Relaxed surfaces of CaTe (Pm-3m)

Miller indices refer to the conventional cell with roughly a = 3.9 Å. A slab's termination, or an adsorbate's site, needn't be the most stable one. Unless it was free, the lattice is the bulk crystal's, which may come from another functional.

A (100) slab (8 Ca and 8 Te atoms), relaxed in r2SCAN+rVV10 with the first 6 atoms held:
16
Lattice="5.5112 0 0 0 5.5112 0 0 0 30.6079" pbc="T T F"
Ca 0 0 13.355
Ca 2.756 2.756 13.355
Te 2.756 0 15.304
Te 0 2.756 15.304
Ca 0 0 17.252
Ca 2.756 2.756 17.252
Te 2.756 0 7.626
Ca 0 0 9.14
Ca 2.756 2.756 9.14
Te 0 2.756 10.605
Te 2.756 0 11.708
Te 0 2.756 18.9
Te 2.756 0 20.003
Ca 0 0 21.468
Ca 2.756 2.756 21.468
Te 0 2.756 22.982

A (100) slab (4 Ca and 4 Te atoms), relaxed in r2SCAN+rVV10 with the first 4 atoms held:
8
Lattice="3.897 0 0 0 3.897 0 0 0 28.6594" pbc="T T F"
Te 1.948 1.948 11.407
Ca 0 0 13.355
Te 1.948 1.948 15.304
Ca 0 0 17.252
Te 1.948 1.948 7.512
Ca 0 0 9.303
Te 1.948 1.948 19.368
Ca 0 0 21.043
